Relaxed surfaces of Na2S2O7 (P-1)

Miller indices refer to the conventional cell with roughly a = 6.7 Å, b = 6.8 Å, c = 6.9 Å, alpha = 83.5°, beta = 63.0°, gamma = 83.5°. A slab's termination, or an adsorbate's site, needn't be the most stable one. Unless it was free, the lattice is the bulk crystal's, which may come from another functional.

A (001) slab (8 Na, 28 O and 8 S atoms), relaxed in r2SCAN:
44
Lattice="6.7496 0 0 0.7519 6.7769 0 0 0 25.3543" pbc="T T F"
O 1.89 1.527 7.539
O 6.807 3.166 7.465
O 6.759 6.478 7.468
S 1.266 2.703 8.095
Na 2.258 6.09 8.067
O 4.584 5.588 8.154
Na 4.595 3.186 8.312
O 2.236 3.754 8.398
S 5.729 6.421 8.461
O 4.637 0.911 9.076
O 0.627 2.24 9.562
O 6.566 5.573 9.66
O 1.714 0.145 10.297
O 4.979 3.965 10.657
S 1.429 1.488 10.772
O 2.605 2.29 11.034
S 5.946 4.996 11.027
Na 4.835 1.644 11.299
Na 2.757 4.921 11.628
O 7.127 4.497 11.692
O 5.291 6.104 11.708
O 0.416 1.539 11.81
O 2.94 6.519 13.544
O 4.814 1.954 13.646
Na 0.599 3.137 13.727
O 2.978 3.561 13.663
Na 5.27 6.414 14.056
S 4.159 3.063 14.327
O 0.75 5.768 14.32
S 1.927 6.57 14.582
O 5.126 4.093 14.697
O 0.89 1.137 15.058
O 3.539 2.486 15.694
O 2.728 5.819 15.792
O 4.716 0.37 16.278
S 4.376 1.637 16.893
O 1.12 4.305 16.957
Na 5.51 4.872 17.042
O 5.521 2.471 17.201
Na 1.098 1.968 17.287
S 2.09 5.355 17.26
O 1.466 6.531 17.815
O 3.346 1.58 17.887
O 3.298 4.892 17.889

A (011) slab (12 Na, 42 O and 12 S atoms), relaxed in r2SCAN:
66
Lattice="6.7496 0 0 -2.3658 8.8033 0 0 0 28.9717" pbc="T T F"
O 4.474 0.684 7.523
O -0.028 1.654 7.473
Na 2.248 1.217 7.864
S 5.687 1.001 8.236
O 4.111 8.354 8.505
O 2.372 6.586 8.639
O 2.514 3.154 9.017
O 4.71 6.193 9.256
S 3.546 7.063 9.327
O 5.456 1.58 9.552
Na 0.3 6.708 9.781
O 0.566 4.325 9.961
O 2.371 0.281 10.064
S 1.814 3.628 10.19
Na 4.944 3.925 10.168
O 3.258 7.537 10.675
O 1.252 2.296 10.971
O 2.715 4.287 11.12
S 2.171 0.968 11.33
Na 5.653 0.752 11.743
O 3.383 1.479 11.931
O 1.262 0.29 12.227
O 5.222 5.4 12.247
O 0.606 6.584 12.155
Na 2.963 6.093 12.51
S -0.371 5.89 12.965
O 5.739 2.613 13.165
O 0.528 4.547 13.347
O 3.149 8.094 13.66
S -0.037 3.204 14.067
O 1.188 2.457 14.219
O -0.67 6.525 14.232
Na 3.532 2.822 14.291
Na 1.328 0.097 14.681
O 3.163 5.197 14.74
O 3.671 0.462 14.753
S 2.531 8.519 14.905
O -0.656 3.628 15.312
O 1.966 7.175 15.625
O 5.87 0.306 15.806
S 2.864 5.833 16.007
Na -0.469 5.629 16.461
O 3.597 2.629 16.745
O 4.021 6.322 16.725
O 1.887 5.138 16.817
O 1.476 1.44 17.04
Na 5.956 2.167 17.228
S 2.688 1.951 17.642
O -0.222 7.435 17.852
O 3.607 0.623 18.001
O -0.764 4.185 18.297
Na 4.299 7.797 18.804
S 0.679 8.095 18.782
O 2.488 2.638 18.907
O 1.927 7.397 19.011
Na 2.193 5.015 19.19
O 6.153 1.339 19.419
S -1.052 4.659 19.644
O 4.533 5.529 19.715
O -0.02 8.568 19.955
O 0.122 5.136 20.333
O 5.132 3.368 20.467
S 5.922 1.918 20.736
Na 2.612 1.702 21.108
O 0.386 2.235 21.449
O 4.887 1.265 21.498

A (010) slab (8 Na, 28 O and 8 S atoms), relaxed in r2SCAN:
44
Lattice="6.7496 0 0 -3.1177 6.1124 0 0 0 28.2054" pbc="T T F"
O 0.603 3.826 7.523
O -1.761 4.476 7.553
Na 2.839 3.799 8.297
S -0.529 4.293 8.282
O 0.04 5.8 8.677
O 1.147 1.085 9.03
O 3.403 1.868 9.498
S 2.423 0.795 9.627
Na 5.72 1.296 9.648
O -0.725 3.613 9.555
O 2.734 5.112 10.307
O 2.362 0.222 10.961
S 2.629 4.519 11.629
O 1.731 3.387 11.687
Na -0.613 4.071 11.793
O -0.788 1.619 11.903
O 3.877 4.373 12.335
O 1.734 5.606 12.519
Na 1.824 1.388 13.037
S 5.388 0.935 13.052
O 4.156 1.507 13.547
O 6.392 0.667 14.065
O -0.504 4.025 14.141
O 1.731 3.185 14.658
Na 4.064 3.304 15.169
S 0.5 3.757 15.154
O 1.037 5.198 15.686
O 2.011 0.319 15.87
O -0.074 3.073 16.302
Na -0.249 0.621 16.413
O 4.156 1.304 16.519
S 3.259 0.173 16.576
O 3.526 4.47 17.244
O 0.036 5.692 17.898
Na 0.167 3.396 18.558
S 3.465 3.897 18.579
O -0.137 1.079 18.65
O 2.485 2.824 18.707
O 4.741 3.607 19.176
O 2.73 5.004 19.528
S 6.417 0.399 19.924
Na 3.049 0.893 19.908
O 0.899 0.216 20.653
O 5.284 0.866 20.682

A (100) slab (8 Na, 28 O and 8 S atoms), relaxed in r2SCAN:
44
Lattice="6.8185 0 0 0.7683 6.8184 0 0 0 27.7967" pbc="T T F"
O 1.385 3.595 7.286
O 2.186 1.59 8.371
S 1.415 3.09 8.614
O 4.103 6.352 8.841
O 6.934 2.757 9.194
Na 4.651 3.992 9.33
S 2.85 0.699 9.532
O 2.29 3.781 9.552
O 3.919 1.505 10.136
Na 6.249 0.918 10.363
O 1.782 0.433 10.502
O 6.646 5.598 11.299
Na 2.123 5.089 11.496
O 4.436 4.685 11.617
S 5.563 5.354 12.242
O 5.817 2.16 12.253
Na 3.163 1.625 12.528
O 1.245 3.074 12.467
S 6.779 2.834 13.094
O 5.213 6.491 13.063
O 2.202 6.65 13.341
O 6.145 4.348 13.373
O 2.906 4.659 14.424
O 6.85 2.357 14.456
O 3.838 2.516 14.733
S 2.273 6.174 14.703
Na 5.12 0.564 15.269
O 0.988 5.933 15.33
O 2.466 0.029 15.544
S 3.488 3.653 15.554
O 4.616 4.322 16.18
Na 6.929 3.919 16.301
O 2.406 3.409 16.498
O 6.501 1.755 17.295
Na 2.034 1.271 17.434
O 4.364 0.684 17.661
O 6.762 5.226 18.245
S 5.433 1.49 18.264
Na 4.401 5.015 18.466
O 2.117 6.25 18.603
O 4.949 2.655 18.956
S 0.818 5.917 19.183
O 6.097 0.599 19.425
O 0.848 5.412 20.51
